Relaxed structures from a DFT study of an N vacancy near the interface of Si3N4 on Si(001)

They can include metastable forms and reference structures, such as a clean host or a free molecule. Learned potentials proposed many of the starting structures, and made any amorphous part.

A periodic cell (H18N71Si163, charge -1), relaxed in r2SCAN:
252
Lattice="11.5491 0 0 0 11.5491 0 0.5542 0.4135 28.1478" pbc="T T T"
N 0.133 4.992 0.235
N 6.633 10.56 0.186
Si 6.597 8.822 0.314
N 4.092 4.051 0.444
H 0.315 5.978 0.379
N 4.187 0.134 0.517
Si 9.711 0.428 0.783
Si 10.136 4.438 0.895
Si 9.692 8.433 0.865
Si 2.574 3.489 1.13
Si 5.692 3.818 1.125
Si 2.58 11.496 1.196
Si 2.957 7.709 1.432
Si 5.67 11.386 1.396
Si 5.319 7.864 1.94
Si 10.041 2.307 2.226
Si 9.747 6.307 2.243
Si 2.198 5.64 2.382
Si 9.582 10.152 2.427
Si 6.034 1.928 2.517
Si 5.946 5.736 2.583
Si 2.173 9.642 2.575
Si 2.335 1.799 2.664
Si 5.704 9.803 3.101
Si 0.18 6.006 3.638
Si 8.072 2.154 3.705
Si 0.076 9.863 3.724
Si 0.269 2.109 3.782
Si 7.94 6.002 3.776
Si 4.007 5.747 3.938
Si 4.195 1.949 4.033
Si 7.852 9.863 3.993
Si 3.781 9.799 4.293
Si 7.964 4.05 5.129
Si 0.2 4.083 5.091
Si 0.15 7.893 5.09
Si 0.184 0.195 5.184
Si 7.928 0.287 5.241
Si 7.878 7.867 5.227
Si 4.057 3.908 5.335
Si 3.966 7.718 5.317
Si 3.999 0.184 5.528
Si 9.857 4.038 6.523
Si 9.822 7.853 6.548
Si 9.838 0.191 6.611
Si 2.062 4.02 6.572
Si 6.041 4.02 6.569
Si 2.013 7.834 6.582
Si 5.949 7.837 6.589
Si 2.006 0.219 6.709
Si 6.028 0.194 6.687
Si 9.831 2.15 7.939
Si 9.823 5.942 7.931
Si 9.818 9.768 7.946
Si 5.988 2.145 7.994
Si 2.018 2.16 8.011
Si 2.052 5.933 7.951
Si 5.975 5.931 7.954
Si 2.068 9.758 7.957
Si 5.987 9.755 7.965
Si 4.005 2.155 9.295
Si 7.918 2.151 9.328
Si 7.894 5.949 9.308
Si 11.715 5.935 9.339
Si 4.009 5.958 9.277
Si 7.894 9.743 9.337
Si 4.023 9.768 9.29
Si 11.725 9.75 9.349
Si 11.684 2.161 9.385
Si 4.014 0.181 10.588
Si 7.894 0.184 10.608
Si 11.716 0.175 10.636
Si 3.994 4.074 10.678
Si 7.881 4.073 10.719
Si 4.016 7.847 10.693
Si 7.876 7.822 10.736
Si 11.728 7.823 10.745
Si 11.712 4.076 10.76
Si 5.946 0.225 11.919
Si 2.105 0.207 11.961
Si 5.909 4.091 12.042
Si 9.798 11.675 11.974
Si 2.111 4.088 12.104
Si 9.792 4.083 12.102
Si 2.119 7.836 12.12
Si 5.917 7.832 12.096
Si 9.797 7.79 12.108
Si 5.876 2.132 13.312
Si 9.804 2.066 13.269
Si 2.069 9.859 13.333
Si 5.97 9.874 13.276
Si 2.143 2.108 13.357
Si 9.791 9.762 13.358
Si 2.138 5.94 13.607
Si 5.875 5.919 13.56
Si 9.797 5.929 13.6
Si 7.849 2.03 14.528
Si 11.723 2.033 14.599
Si 4.04 10.029 14.574
Si 7.855 9.744 14.676
Si 11.701 9.789 14.717
Si 4.021 2.204 14.796
Si 7.803 5.854 14.922
Si 11.758 5.935 14.992
Si 4.021 5.935 15.121
Si 7.842 11.728 15.918
Si 4.108 8.232 15.979
Si 11.63 11.736 16.027
Si 4 0.288 16.128
Si 7.869 3.752 16.078
Si 11.713 3.801 16.104
Si 7.759 7.874 16.147
Si 11.825 7.99 16.249
Si 3.99 3.817 16.584
H 9.592 9.792 17.135
Si 9.668 0.688 17.29
Si 9.796 3.169 17.297
Si 9.725 8.304 17.314
Si 2.343 8.692 17.399
Si 6.02 11.71 17.379
Si 1.977 11.798 17.411
Si 5.897 8.54 17.467
Si 6.175 3.23 17.641
Si 1.794 3.317 17.747
N 6.068 10.144 18.177
N 2.093 10.256 18.264
N 6.274 1.563 18.434
N 1.612 1.651 18.49
N 2.756 7.433 18.535
N 5.642 7.385 18.737
H 6.381 6.692 18.826
N 9.81 4.011 18.885
N 6.666 4.332 18.948
H 11.568 7.149 18.869
H 6.797 10.108 18.902
N 1.326 4.52 18.96
N 4.015 5.105 19.424
Si 4.165 6.841 19.403
N 11.105 9.888 19.433
Si 9.906 11.153 19.405
Si 1.332 7.315 19.518
Si 9.793 8.703 19.625
Si 8.234 4.051 19.692
Si 11.32 4.263 19.802
Si 1.215 10.152 19.795
Si 0.763 1.378 20.064
N 8.728 10.072 20.117
N 10.65 0.879 20.214
Si 6.424 1.69 20.195
Si 5.377 4.321 20.18
Si 2.476 4.893 20.271
H 10.02 1.658 20.379
N 1.585 8.717 20.526
N 7.872 2.567 20.591
N 5.132 2.726 20.693
N 0.492 2.932 20.689
N 1.723 6.324 20.803
H 3.976 10.309 20.811
N 1.568 11.54 20.805
N 9.253 7.741 20.99
H 6.135 8.651 21.004
N 8.386 4.986 21.127
N 4.129 7.196 21.166
N 10.919 5.07 21.321
N 5.98 0.562 21.447
Si 2.544 7.723 21.512
N 5.784 5.148 21.628
H 6.556 5.8 21.592
Si 8.337 9.219 21.61
N 6.608 9.214 21.709
N 3.108 4.397 21.819
Si 9.527 6.142 21.756
N 3.97 10.413 21.827
Si 8.323 3.498 22.011
Si 4.896 1.801 22.141
Si 11.252 3.501 22.088
Si 4.304 5.741 22.208
Si 5.688 10.58 22.235
Si 2.651 11.492 22.219
N 3.171 1.599 22.345
H 11.445 8.447 22.369
N 9.819 2.754 22.468
H 11.01 11.644 22.805
Si 2.525 3.134 22.86
N 11.194 7.741 23.055
N 2.329 8.077 23.084
N 9.004 9.55 23.2
N 0.837 3.098 23.255
N 8.987 6.43 23.474
N 7.931 3.692 23.695
N 5.471 2.021 23.788
N 2.1 10.858 23.787
N 10.896 11.572 23.816
N 8.257 0.936 23.873
N 4.307 5.982 23.903
Si 1.067 7.39 23.943
Si 9.719 8.032 23.866
N 6.058 10.843 23.907
Si 9.121 2.415 24
N 1.417 5.772 24.159
H 4.383 7.891 24.204
Si 9.247 11.071 24.184
Si 2.648 9.249 24.273
Si 6.613 0.858 24.422
N 3.145 3.55 24.38
Si 7.986 5.258 24.453
N 4.292 8.834 24.579
Si 2.936 5.24 24.741
H 0.692 5.261 24.669
Si 0.81 11.577 24.761
Si 11.987 2.829 24.877
Si 5.72 5.627 24.91
Si 4.523 2.784 25.054
Si 5.682 9.662 25.118
N 10.251 2.607 25.212
N 1.367 8.457 25.284
N 1.31 1.524 25.508
N 10.097 8.389 25.535
N 7.104 8.62 25.569
N 5.301 4.141 25.747
N 8.819 10.795 25.852
N 11.992 4.074 26.021
N 11.888 10.741 26.126
N 6.618 0.961 26.174
N 3.977 1.648 26.249
Si 8.698 9.142 26.237
Si 11.626 9.06 26.219
N 5.426 6.496 26.441
N 2.932 5.412 26.471
N 4.937 10.45 26.457
Si 10.57 3.236 26.774
Si 5.083 0.524 26.933
Si 2.368 1.711 26.901
Si 6.627 7.583 26.924
H 4.224 9.883 26.897
Si 8.243 4.944 26.974
Si 4.563 5.1 27.004
Si 8.024 11.868 27.037
Si 1.575 4.592 27.153
N 7.901 6.536 27.434
N 9.786 4.492 27.578
H 11.325 2.393 27.717
N 9.065 1.365 27.827
Si 12.015 11.068 27.806
N 2.237 3.188 27.897
N 7.269 3.902 27.946
H 7.718 2.981 28.013
H 8.631 6.966 27.979
N 8.831 8.941 27.977
N 11.615 9.244 27.992
N 2.053 11.886 27.968
H 3.237 8.299 28.12

A periodic cell (H18N71Si163, net moment 1 μB), relaxed in HSE06:
252
Lattice="11.5491 0 0 0 11.5491 0 0.5542 0.4135 28.1478" pbc="T T T"
H 7.253 2.567 0.042
N 6.92 3.535 0.111
N 11.47 5.067 0.079
H 7.873 6.889 0.08
Si 6.56 8.986 0.06
N 6.55 10.673 0.137
H 0.191 6.016 0.3
N 4.098 3.984 0.428
N 4.157 0.25 0.576
Si 9.716 0.477 0.797
Si 9.98 4.592 0.945
Si 9.726 8.501 0.982
Si 2.533 3.507 1.1
Si 5.663 3.829 1.241
Si 2.549 11.554 1.24
Si 2.833 7.754 1.356
Si 5.64 11.447 1.423
Si 5.222 7.863 1.575
Si 9.984 2.397 2.197
Si 2.155 5.683 2.343
Si 9.794 6.408 2.366
Si 5.899 5.835 2.527
Si 9.644 10.236 2.494
Si 5.989 1.942 2.598
Si 2.175 9.673 2.587
Si 2.287 1.858 2.681
Si 5.72 9.713 2.945
Si 8.05 2.184 3.718
Si 0.205 6.071 3.697
Si 0.215 2.176 3.773
Si 7.896 6.067 3.772
Si 0.11 9.905 3.775
Si 3.979 5.794 3.899
Si 7.835 9.872 3.959
Si 4.143 1.953 4.065
Si 3.844 9.76 4.234
Si 0.188 4.127 5.109
Si 7.938 4.095 5.117
Si 0.177 7.942 5.141
Si 0.176 0.252 5.19
Si 7.903 0.295 5.227
Si 7.864 7.904 5.24
Si 4.05 3.948 5.311
Si 3.954 7.721 5.324
Si 4.004 0.147 5.505
Si 9.834 4.074 6.518
Si 9.818 0.2 6.599
Si 2.063 4.047 6.567
Si 6.027 4.047 6.563
Si 2.025 7.862 6.618
Si 5.938 7.853 6.598
Si 9.818 7.874 6.553
Si 2.012 0.222 6.696
Si 6.019 0.206 6.685
Si 9.814 2.167 7.919
Si 9.814 5.963 7.937
Si 9.811 9.785 7.949
Si 2.037 2.171 7.993
Si 5.979 2.163 7.984
Si 2.053 5.947 7.963
Si 5.97 5.946 7.96
Si 2.066 9.783 7.978
Si 5.975 9.771 7.971
Si 4.008 2.167 9.298
Si 7.911 2.162 9.32
Si 11.71 5.943 9.34
Si 4.009 5.967 9.286
Si 7.888 5.959 9.314
Si 4.021 9.785 9.304
Si 7.887 9.751 9.338
Si 11.684 2.163 9.354
Si 11.716 9.755 9.354
Si 4.014 0.194 10.595
Si 7.889 0.193 10.603
Si 11.712 0.184 10.626
Si 3.996 4.081 10.684
Si 7.878 4.077 10.718
Si 11.712 4.072 10.745
Si 7.87 7.83 10.74
Si 11.723 7.826 10.748
Si 4.012 7.856 10.699
Si 5.946 0.227 11.923
Si 2.099 0.208 11.956
Si 5.911 4.091 12.046
Si 9.795 11.676 11.967
Si 2.106 4.085 12.099
Si 9.794 4.079 12.095
Si 2.114 7.835 12.121
Si 5.914 7.833 12.101
Si 9.792 7.789 12.11
Si 5.877 2.129 13.314
Si 9.804 2.063 13.265
Si 2.063 9.859 13.329
Si 5.971 9.873 13.278
Si 2.139 2.105 13.351
Si 9.79 9.763 13.355
Si 2.132 5.935 13.603
Si 5.876 5.917 13.562
Si 9.796 5.923 13.596
Si 7.852 2.018 14.524
Si 11.722 2.023 14.596
Si 4.035 10.017 14.568
Si 7.857 9.736 14.678
Si 11.698 9.782 14.717
Si 4.016 2.188 14.789
Si 7.805 5.843 14.923
Si 11.754 5.929 14.991
Si 4.017 5.921 15.115
Si 7.845 11.719 15.919
Si 4.102 8.217 15.972
Si 11.633 11.727 16.026
Si 3.999 0.272 16.122
Si 7.865 3.733 16.075
Si 11.712 3.791 16.097
Si 7.764 7.865 16.147
Si 11.825 7.983 16.251
Si 3.983 3.799 16.568
H 9.598 9.803 17.139
Si 9.674 0.674 17.288
Si 9.797 3.147 17.285
Si 9.728 8.313 17.316
Si 2.342 8.681 17.4
Si 6.017 11.689 17.372
Si 1.983 11.785 17.406
Si 5.892 8.522 17.458
Si 6.162 3.195 17.627
Si 1.796 3.309 17.738
N 6.07 10.123 18.165
N 2.097 10.244 18.264
N 6.261 1.536 18.437
N 1.629 1.642 18.482
N 2.755 7.429 18.546
N 5.636 7.367 18.729
H 6.357 6.655 18.787
N 9.808 3.991 18.871
N 6.644 4.312 18.921
N 1.323 4.523 18.947
H 11.571 7.173 18.884
H 6.8 10.089 18.883
N 4.006 5.089 19.418
Si 4.162 6.824 19.401
N 11.125 9.872 19.439
Si 9.931 11.143 19.404
Si 1.341 7.317 19.534
Si 8.22 4.042 19.648
Si 9.814 8.703 19.63
Si 11.32 4.249 19.78
Si 1.235 10.139 19.796
Si 0.792 1.367 20.047
N 8.76 10.069 20.147
N 10.686 0.866 20.201
Si 6.412 1.669 20.193
Si 5.364 4.283 20.159
Si 2.468 4.885 20.263
H 10.065 1.636 20.419
N 1.609 8.712 20.55
N 7.835 2.582 20.569
N 5.11 2.689 20.686
N 0.517 2.926 20.666
N 1.728 6.317 20.817
N 1.594 11.527 20.807
H 3.99 10.233 20.891
N 9.287 7.749 21.005
N 8.384 5.004 21.073
H 6.143 8.652 21.05
N 4.14 7.167 21.173
N 10.918 5.051 21.309
N 5.987 0.542 21.484
H 6.56 5.756 21.541
Si 2.561 7.705 21.529
N 5.795 5.102 21.605
Si 8.356 9.207 21.621
Si 9.531 6.134 21.72
N 6.629 9.21 21.748
N 3.113 4.374 21.802
N 3.986 10.392 21.898
Si 8.322 3.523 21.955
Si 4.884 1.772 22.136
Si 11.251 3.469 22.053
Si 4.319 5.699 22.186
Si 2.651 11.474 22.232
N 9.803 2.701 22.339
Si 5.7 10.561 22.292
N 3.167 1.577 22.35
H 11.472 8.459 22.404
Si 2.517 3.116 22.832
H 11.03 11.571 22.816
N 11.227 7.772 23.108
N 2.372 8.082 23.11
N 0.834 3.066 23.229
N 8.976 9.519 23.254
N 9.011 6.44 23.441
N 7.998 3.712 23.646
N 5.443 1.978 23.792
N 2.097 10.85 23.812
N 10.895 11.536 23.823
N 8.233 0.9 23.853
Si 9.122 2.366 23.867
N 4.37 5.911 23.892
Si 9.739 8.03 23.885
Si 1.103 7.387 23.957
N 6.047 10.791 24.007
N 1.482 5.772 24.101
Si 9.245 11.058 24.192
H 4.403 7.873 24.35
Si 2.644 9.248 24.31
Si 6.597 0.847 24.435
N 3.122 3.52 24.365
H 0.745 5.208 24.512
Si 8.118 5.27 24.458
Si 2.967 5.209 24.725
N 4.269 8.807 24.73
Si 0.805 11.561 24.779
Si 11.983 2.78 24.852
Si 5.763 5.452 24.88
N 10.277 2.563 25.039
Si 4.478 2.73 25.046
N 1.378 8.434 25.317
Si 5.537 9.761 25.303
N 1.283 1.513 25.543
N 10.086 8.402 25.583
N 5.305 4.032 25.76
N 11.922 4.138 25.907
N 8.837 10.855 25.875
N 8.959 4.888 25.98
N 11.909 10.726 26.149
N 6.579 0.988 26.177
Si 10.246 3.793 26.193
N 3.922 1.687 26.296
N 6.994 8.889 26.328
Si 11.656 9.053 26.263
N 5.46 6.387 26.382
Si 8.832 9.255 26.39
N 2.921 5.356 26.462
Si 6.945 7.113 26.476
N 4.755 10.563 26.554
Si 2.316 1.729 26.936
Si 8.006 0.405 27.037
Si 5.047 0.62 27.007
Si 4.561 5.02 26.987
H 4.005 10.048 26.989
Si 1.471 4.618 27.121
H 10.165 3.282 27.563
Si 8.598 5.093 27.703
N 7.808 6.6 27.843
Si 11.998 11.096 27.825
N 9.034 1.343 27.91
N 2.107 3.22 27.901
N 11.601 9.276 28.029
N 2.029 11.913 28.008
H 3.017 8.339 28.069
N 8.843 9.038 28.094

A periodic cell (H18N71Si163, charge -1), relaxed in HSE06:
252
Lattice="11.5491 0 0 0 11.5491 0 0.5542 0.4135 28.1478" pbc="T T T"
H 7.238 2.535 0.014
H 2.702 7.911 0.005
N 6.906 3.503 0.091
N 11.458 5.027 0.095
H 7.805 6.758 0.197
N 6.546 10.552 0.184
H 0.176 5.976 0.321
Si 6.549 8.837 0.329
N 4.15 0.127 0.528
N 4.095 3.985 0.456
Si 9.699 0.428 0.788
Si 9.927 4.571 0.905
Si 9.673 8.469 0.883
Si 2.534 3.481 1.103
Si 5.67 3.8 1.241
Si 2.549 11.5 1.207
Si 5.624 11.379 1.413
Si 2.957 7.73 1.466
Si 5.311 7.864 1.989
Si 9.952 2.371 2.171
Si 9.773 6.383 2.338
Si 2.162 5.657 2.364
Si 9.605 10.18 2.455
Si 5.964 1.899 2.585
Si 5.914 5.737 2.648
Si 2.163 9.656 2.603
Si 2.281 1.813 2.662
Si 5.692 9.811 3.13
Si 0.198 2.152 3.745
Si 8.032 2.158 3.709
Si 0.187 6.048 3.682
Si 7.929 6.023 3.814
Si 0.076 9.872 3.756
Si 3.958 5.741 3.956
Si 7.853 9.878 4.003
Si 4.123 1.94 4.066
Si 3.766 9.809 4.318
Si 0.179 4.1 5.096
Si 7.946 4.055 5.139
Si 0.162 7.919 5.134
Si 0.151 0.233 5.173
Si 7.861 7.887 5.249
Si 7.911 0.299 5.253
Si 3.94 7.721 5.326
Si 4.023 3.906 5.356
Si 3.959 0.185 5.564
Si 9.84 4.045 6.53
Si 9.821 0.202 6.619
Si 2.034 4.026 6.588
Si 6.022 4.026 6.572
Si 5.929 7.847 6.596
Si 2.01 7.852 6.619
Si 9.813 7.862 6.56
Si 1.962 0.236 6.724
Si 6.008 0.205 6.693
Si 9.821 2.158 7.947
Si 9.812 5.948 7.938
Si 2.001 2.17 8.029
Si 5.976 2.154 8.001
Si 2.039 5.939 7.966
Si 5.963 5.938 7.956
Si 2.05 9.778 7.977
Si 5.969 9.765 7.97
Si 9.809 9.777 7.953
Si 3.996 2.161 9.301
Si 7.909 2.157 9.332
Si 11.702 5.939 9.347
Si 4.002 5.961 9.281
Si 7.883 5.953 9.31
Si 7.882 9.747 9.337
Si 4.012 9.781 9.298
Si 11.669 2.165 9.398
Si 11.71 9.752 9.362
Si 4.012 0.188 10.593
Si 7.89 0.187 10.608
Si 11.709 0.176 10.644
Si 3.992 4.079 10.682
Si 7.877 4.077 10.722
Si 7.869 7.825 10.736
Si 4.009 7.852 10.692
Si 11.706 4.08 10.767
Si 11.719 7.824 10.752
Si 5.945 0.226 11.921
Si 2.103 0.205 11.959
Si 5.909 4.092 12.043
Si 9.792 11.673 11.977
Si 2.11 4.089 12.103
Si 9.788 4.086 12.106
Si 2.116 7.834 12.118
Si 5.913 7.832 12.094
Si 9.79 7.79 12.112
Si 2.147 2.106 13.348
Si 5.88 2.131 13.309
Si 9.807 2.065 13.268
Si 2.07 9.856 13.327
Si 5.974 9.872 13.272
Si 9.79 9.761 13.361
Si 2.14 5.939 13.602
Si 5.878 5.919 13.559
Si 9.796 5.93 13.603
Si 7.854 2.025 14.521
Si 11.732 2.026 14.59
Si 4.043 10.018 14.563
Si 7.856 9.739 14.678
Si 11.707 9.782 14.713
Si 4.023 2.197 14.785
Si 7.806 5.85 14.923
Si 11.763 5.933 14.987
Si 4.024 5.927 15.113
Si 7.849 11.726 15.914
Si 4.118 8.222 15.97
Si 11.645 11.73 16.018
Si 4.008 0.277 16.11
Si 7.874 3.741 16.072
Si 11.731 3.795 16.091
Si 7.77 7.872 16.148
Si 11.842 7.986 16.245
Si 3.995 3.812 16.564
H 9.616 9.808 17.107
Si 9.685 0.681 17.272
Si 9.815 3.153 17.273
Si 9.745 8.319 17.298
Si 2.36 8.686 17.397
Si 6.022 11.704 17.366
Si 1.996 11.79 17.396
Si 5.903 8.535 17.46
Si 6.168 3.216 17.622
Si 1.817 3.315 17.735
N 6.079 10.139 18.159
N 2.119 10.251 18.252
N 6.254 1.558 18.421
N 1.647 1.647 18.468
N 2.774 7.43 18.534
N 5.648 7.384 18.733
H 6.377 6.681 18.802
N 9.837 3.999 18.852
N 6.663 4.332 18.91
N 1.352 4.523 18.945
H 11.589 7.16 18.858
H 6.81 10.107 18.878
N 4.029 5.098 19.416
Si 4.177 6.833 19.408
N 11.145 9.881 19.407
Si 9.948 11.148 19.381
Si 1.355 7.311 19.515
Si 8.245 4.051 19.626
Si 9.833 8.708 19.605
Si 11.345 4.249 19.774
Si 1.251 10.145 19.785
Si 0.81 1.37 20.037
N 8.778 10.072 20.107
N 10.702 0.875 20.17
Si 6.422 1.694 20.178
Si 5.394 4.316 20.166
Si 2.497 4.888 20.272
H 10.081 1.639 20.409
N 7.865 2.582 20.53
N 1.613 8.71 20.523
N 5.142 2.727 20.697
N 0.543 2.927 20.66
N 1.742 6.318 20.801
H 3.991 10.291 20.829
N 1.609 11.535 20.792
N 8.413 5.002 21.048
N 9.301 7.747 20.967
H 6.171 8.674 20.97
N 4.149 7.178 21.174
N 10.941 5.049 21.298
N 6 0.568 21.447
H 6.583 5.81 21.541
Si 2.566 7.71 21.513
N 5.824 5.148 21.602
Si 8.373 9.214 21.589
Si 9.555 6.139 21.706
N 6.644 9.228 21.679
N 3.144 4.394 21.819
N 3.999 10.414 21.84
Si 8.352 3.516 21.922
Si 11.278 3.471 22.05
Si 4.917 1.795 22.145
Si 4.349 5.723 22.214
Si 5.717 10.578 22.232
Si 2.675 11.489 22.22
N 3.195 1.594 22.345
N 9.828 2.697 22.319
H 11.476 8.411 22.372
H 11.021 11.559 22.807
Si 2.551 3.13 22.852
N 11.223 7.717 23.066
N 2.352 8.088 23.081
N 0.862 3.079 23.23
N 9.02 9.522 23.191
N 9.004 6.425 23.409
N 7.994 3.692 23.603
N 8.252 0.893 23.84
N 5.48 1.997 23.801
Si 9.133 2.352 23.843
N 2.107 10.859 23.787
N 10.894 11.533 23.815
N 4.412 5.929 23.922
Si 1.103 7.382 23.945
Si 9.738 8.017 23.853
N 6.076 10.807 23.913
N 1.516 5.774 24.114
H 4.386 7.869 24.224
Si 9.24 11.034 24.185
Si 2.659 9.251 24.279
Si 6.616 0.827 24.429
N 3.16 3.528 24.385
Si 8.12 5.233 24.407
H 0.785 5.208 24.535
N 4.295 8.809 24.601
Si 3.003 5.22 24.749
Si 11.992 2.78 24.85
Si 0.807 11.557 24.761
N 10.285 2.575 25.012
Si 5.806 5.559 24.978
Si 4.528 2.748 25.072
Si 5.689 9.632 25.132
N 1.372 8.453 25.285
N 1.298 1.509 25.527
N 10.089 8.373 25.534
N 7.102 8.558 25.606
N 5.317 4.089 25.789
N 8.78 10.765 25.84
N 11.919 4.132 25.912
N 8.948 4.891 25.933
N 11.886 10.727 26.125
N 6.602 0.942 26.175
Si 10.235 3.797 26.175
Si 11.618 9.05 26.218
Si 8.686 9.115 26.249
N 3.959 1.636 26.277
N 4.924 10.435 26.45
N 2.912 5.359 26.488
N 5.431 6.442 26.467
Si 5.071 0.502 26.948
Si 2.345 1.702 26.915
H 4.219 9.862 26.89
Si 4.554 5.052 27.026
Si 6.574 7.568 26.992
Si 7.991 11.825 27.048
Si 1.469 4.598 27.129
H 10.113 3.243 27.525
Si 8.524 5.101 27.631
N 7.748 6.584 27.799
Si 11.991 11.067 27.804
N 9.012 1.252 27.898
N 2.129 3.194 27.886
N 8.802 8.971 27.996
N 11.589 9.251 27.991
N 2.027 11.884 27.98
